Relaxed structures: AgIn2AsS2

In AgIn2AsS2, every As atom was replaced by P or Bi. Each began in the structure of AgIn2AsS2, and the atoms and the lattice relaxed within its symmetry.

AgIn2AsS2 (I-4m2), relaxed in PBEsol+D3(BJ) (GPAW):
{"group": "I-4m2", "cell": {"a": 4.111, "c": 17.391}, "sites": [["Ag", "2a", 0, 0, 0], ["As", "2c", 0, 0.5, 0.25], ["In", "4e", 0, 0, 0.339], ["S", "4f", 0, 0.5, 0.5799]]}

AgIn2AsS2 (I-4m2), relaxed in LDA (SIESTA):
{"group": "I-4m2", "cell": {"a": 4.133, "c": 17.424}, "sites": [["Ag", "2a", 0, 0, 0], ["As", "2c", 0, 0.5, 0.25], ["In", "4e", 0, 0, 0.3392], ["S", "4f", 0, 0.5, 0.5788]]}

AgIn2PS2 (I-4m2), relaxed in PBEsol+D3(BJ) (GPAW):
{"group": "I-4m2", "cell": {"a": 4.044, "c": 17.368}, "sites": [["Ag", "2a", 0, 0, 0], ["In", "4e", 0, 0, 0.3348], ["P", "2c", 0, 0.5, 0.25], ["S", "4f", 0, 0.5, 0.5825]]}

AgIn2PS2 (I-4m2), relaxed in LDA (SIESTA):
{"group": "I-4m2", "cell": {"a": 4.066, "c": 17.392}, "sites": [["Ag", "2a", 0, 0, 0], ["In", "4e", 0, 0, 0.335], ["P", "2c", 0, 0.5, 0.25], ["S", "4f", 0, 0.5, 0.5816]]}

AgIn2BiS2 (I-4m2), relaxed in PBEsol+D3(BJ) (GPAW):
{"group": "I-4m2", "cell": {"a": 4.306, "c": 17.518}, "sites": [["Ag", "2a", 0, 0, 0], ["Bi", "2c", 0, 0.5, 0.25], ["In", "4e", 0, 0, 0.3525], ["S", "4f", 0, 0.5, 0.5715]]}

AgIn2BiS2 (I-4m2), relaxed in LDA (SIESTA):
{"group": "I-4m2", "cell": {"a": 4.341, "c": 17.49}, "sites": [["Ag", "2a", 0, 0, 0], ["Bi", "2c", 0, 0.5, 0.25], ["In", "4e", 0, 0, 0.3526], ["S", "4f", 0, 0.5, 0.57]]}

AgIn2PS2 (I-4m2), held on the lattice of AgIn2AsS2, relaxed in PBEsol+D3(BJ) (GPAW):
{"group": "I-4m2", "cell": {"a": 4.116, "c": 17.352}, "sites": [["Ag", "2a", 0, 0, 0], ["In", "4e", 0, 0, 0.3347], ["P", "2c", 0, 0.5, 0.25], ["S", "4f", 0, 0.5, 0.5828]]}

AgIn2PS2 (I-4m2), held on the lattice of AgIn2AsS2, relaxed in LDA (SIESTA):
{"group": "I-4m2", "cell": {"a": 4.137, "c": 17.39}, "sites": [["Ag", "2a", 0, 0, 0], ["In", "4e", 0, 0, 0.335], ["P", "2c", 0, 0.5, 0.25], ["S", "4f", 0, 0.5, 0.5816]]}
